Relaxed structures: P63/mmc TaS2(0001) on Fdd2 Y3Ge5(010)

8 cells of TaS2(0001) on 2 of Y3Ge5(010), with [1-100] along [100]; the film is strained by +3.0% and −0.2% in the plane and −1.2% along its normal. The learned potential PET-MAD placed the film on the substrate, for up to three pairs of terminations. DFT then relaxed up to 6 Å on each side of the interface, with the rest of the substrate held and the rest of the film rigid, and the same atoms of each slab alone.

The interface (30 Ge, 32 S, 16 Ta and 18 Y atoms), relaxed in r2SCAN+rVV10:
96
Lattice="5.7444 0 0 0 13.6906 0 0 0 35.84" pbc="T T F"
Ge 0.195 5.75 6.597
Ge 3.067 12.596 6.597
Ge 2.785 1.303 6.726
Ge 5.658 8.149 6.726
Y 0.028 0.097 6.894
Y 2.9 6.943 6.894
Ge 4.243 4.589 8.011
Ge 1.371 11.434 8.011
Y 1.488 3.541 8.185
Y 4.361 10.387 8.185
Ge 4.549 2.187 8.443
Ge 1.677 9.032 8.443
Y 2.895 0.012 9.653
Ge 2.914 6.042 9.664
Y 0.023 6.857 9.653
Ge 0.042 12.887 9.664
Ge 1.068 2.108 10.705
Ge 3.94 8.953 10.705
Y 4.229 3.51 11.077
Ge 1.431 4.587 11.124
Y 1.357 10.356 11.077
Ge 4.303 11.432 11.124
Ge 2.867 1.181 12.436
Ge 5.739 8.026 12.436
Y 5.665 0.102 12.515
Y 2.793 6.947 12.515
Ge 5.398 5.548 12.831
Ge 2.526 12.394 12.831
Y 4.251 10.222 13.871
Y 1.369 3.403 13.969
Ge 1.376 9.547 13.986
Ge 4.209 2.701 14.057
Ge 0.294 12.331 15.036
Ge 3.351 5.377 15.109
Y 2.86 0.155 15.338
Y 0.107 7.013 15.338
Ge 2.846 7.917 15.36
Ge 5.604 1.167 15.501
Ge 4.186 11.392 16.588
Ge 1.801 4.398 16.929
Ge 4.375 9.044 16.969
Y 1.368 10.206 16.991
Ge 1.564 1.966 17.218
Ge 0.248 5.968 17.96
Y 4.72 3.354 18.056
Ge 2.544 12.637 18.054
Y 3.128 6.752 18.223
Y 5.342 13.491 18.192
S 1.14 10.068 20.048
S 4.006 1.534 20.117
S 4.036 11.845 20.141
S 1.065 3.24 20.217
S 3.902 4.912 20.218
S 1.087 6.554 20.185
S 4.022 8.346 20.178
S 1.203 13.545 20.275
Ta 2.062 8.377 21.672
Ta 4.963 10.067 21.666
Ta 2.081 11.757 21.723
Ta 2.068 1.562 21.782
Ta 4.916 3.221 21.779
Ta 2.019 4.88 21.806
Ta 4.894 6.641 21.768
Ta 4.963 13.507 21.755
S 1.104 6.682 23.221
S 3.971 8.39 23.221
S 1.118 10.055 23.189
S 4.013 11.764 23.214
S 4 1.492 23.268
S 1.073 3.209 23.323
S 3.968 4.936 23.29
S 1.154 13.472 23.263
S 0.201 1.517 26.211
S 3.074 3.228 26.211
S 0.201 4.94 26.211
S 3.074 6.651 26.211
S 0.201 8.362 26.211
S 3.074 10.073 26.211
S 0.201 11.785 26.211
S 3.074 13.496 26.211
Ta 2.127 1.518 27.739
Ta 5 3.23 27.739
Ta 2.127 4.941 27.739
Ta 5 6.652 27.739
Ta 2.127 8.364 27.739
Ta 5 10.075 27.739
Ta 2.127 11.786 27.739
Ta 5 13.498 27.739
S 0.201 1.515 29.285
S 3.073 3.227 29.285
S 0.201 4.938 29.285
S 3.073 6.649 29.285
S 0.201 8.361 29.285
S 3.073 10.072 29.285
S 0.201 11.783 29.285
S 3.073 13.495 29.285

The strained slab of P63/mmc TaS2(0001) alone (32 S and 16 Ta atoms), relaxed in r2SCAN+rVV10:
48
Lattice="5.7444 0 0 0 13.6906 0 0 0 22.4" pbc="T T F"
S 4.047 1.471 6.631
S 1.173 3.182 6.632
S 4.047 4.894 6.632
S 1.174 6.604 6.632
S 4.046 8.317 6.632
S 1.175 10.028 6.631
S 4.045 11.739 6.632
S 1.174 13.451 6.632
Ta 2.123 1.472 8.174
Ta 4.991 3.182 8.174
Ta 2.123 4.892 8.174
Ta 4.994 6.606 8.175
Ta 2.12 8.315 8.174
Ta 4.996 10.028 8.174
Ta 2.12 11.74 8.174
Ta 4.993 13.449 8.174
S 4.044 1.471 9.71
S 1.17 3.183 9.709
S 4.043 4.894 9.71
S 1.171 6.605 9.709
S 4.042 8.318 9.709
S 1.172 10.029 9.71
S 4.042 11.739 9.709
S 1.17 13.452 9.71
S 0.218 1.504 12.689
S 3.09 3.216 12.689
S 0.218 4.927 12.689
S 3.09 6.638 12.689
S 0.218 8.35 12.689
S 3.09 10.061 12.689
S 0.218 11.772 12.689
S 3.09 13.483 12.689
Ta 2.144 1.506 14.218
Ta 5.016 3.217 14.218
Ta 2.144 4.928 14.218
Ta 5.016 6.64 14.218
Ta 2.144 8.351 14.218
Ta 5.016 10.062 14.218
Ta 2.144 11.774 14.218
Ta 5.016 13.485 14.218
S 0.217 1.503 15.764
S 3.089 3.214 15.764
S 0.217 4.925 15.764
S 3.089 6.637 15.764
S 0.217 8.348 15.764
S 3.089 10.059 15.764
S 0.217 11.771 15.764
S 3.089 13.482 15.764

The interface (30 Ge, 32 S, 16 Ta and 18 Y atoms), relaxed in r2SCAN+rVV10:
96
Lattice="5.7444 0 0 0 13.6906 0 0 0 38.4" pbc="T T F"
Ge 1.468 2.582 7.609
Ge 4.341 9.428 7.609
Y 4.356 3.27 7.853
Y 1.484 10.115 7.853
Ge 0.234 5.563 8.665
Ge 3.107 12.409 8.665
Y 0.058 0.102 9.106
Ge 2.834 1.153 9.102
Y 2.93 6.947 9.106
Ge 5.706 7.998 9.102
Y 1.511 3.538 10.537
Ge 4.337 4.604 10.466
Y 4.384 10.383 10.537
Ge 1.464 11.449 10.466
Ge 4.619 2.115 10.857
Ge 1.746 8.96 10.857
Ge 2.857 6.072 11.937
Ge 5.73 12.918 11.937
Y 5.718 6.843 11.97
Y 2.846 13.688 11.97
Ge 1.09 2.126 13.071
Ge 3.962 8.971 13.071
Y 4.229 3.524 13.387
Y 1.357 10.369 13.387
Ge 1.431 4.604 13.467
Ge 4.303 11.449 13.467
Ge 2.868 1.179 14.801
Ge 0.029 8.012 14.777
Y 5.659 0.091 14.875
Y 2.827 6.933 14.864
Ge 5.412 5.553 15.168
Ge 2.505 12.383 15.153
Y 1.39 3.399 16.163
Y 4.306 10.248 16.167
Ge 1.451 9.46 16.314
Ge 4.261 2.628 16.411
Ge 3.323 5.425 17.435
Ge 0.192 12.401 17.552
Y 2.901 0.04 17.698
Y 0.107 6.96 17.733
Ge 2.892 7.955 17.857
Ge 5.685 1.176 17.961
Ge 1.831 2.33 19.009
Ge 1.525 4.723 18.993
Y 1.424 10.314 19.133
Ge 4.149 11.541 19.23
Ge 4.509 9.078 19.366
Y 4.541 3.532 19.675
S 0.986 0.087 21.71
S 3.833 1.812 21.744
S 0.896 3.502 21.749
S 3.824 5.23 21.718
S 0.964 6.951 21.689
S 3.857 8.677 21.785
S 0.985 10.372 21.773
S 3.875 12.06 21.797
Ta 4.846 0.105 23.288
Ta 1.87 1.788 23.288
Ta 4.78 3.523 23.323
Ta 1.857 5.245 23.268
Ta 4.833 6.931 23.271
Ta 1.879 8.614 23.295
Ta 4.821 10.364 23.34
Ta 1.902 12.113 23.309
S 0.978 0.105 24.846
S 3.821 1.798 24.797
S 0.967 3.52 24.819
S 3.803 5.245 24.782
S 0.964 6.926 24.828
S 3.836 8.633 24.797
S 1.008 10.36 24.822
S 3.851 12.088 24.816
S 2.893 0.126 27.78
S 0.02 1.838 27.78
S 2.893 3.549 27.78
S 0.02 5.26 27.78
S 2.893 6.971 27.78
S 0.02 8.683 27.78
S 2.893 10.394 27.78
S 0.02 12.105 27.78
Ta 4.819 0.128 29.309
Ta 1.946 1.839 29.309
Ta 4.819 3.55 29.309
Ta 1.946 5.262 29.309
Ta 4.819 6.973 29.309
Ta 1.946 8.684 29.309
Ta 4.819 10.396 29.309
Ta 1.946 12.107 29.309
S 2.892 0.125 30.855
S 0.019 1.836 30.855
S 2.892 3.547 30.855
S 0.019 5.259 30.855
S 2.892 6.97 30.855
S 0.019 8.681 30.855
S 2.892 10.393 30.855
S 0.019 12.104 30.855
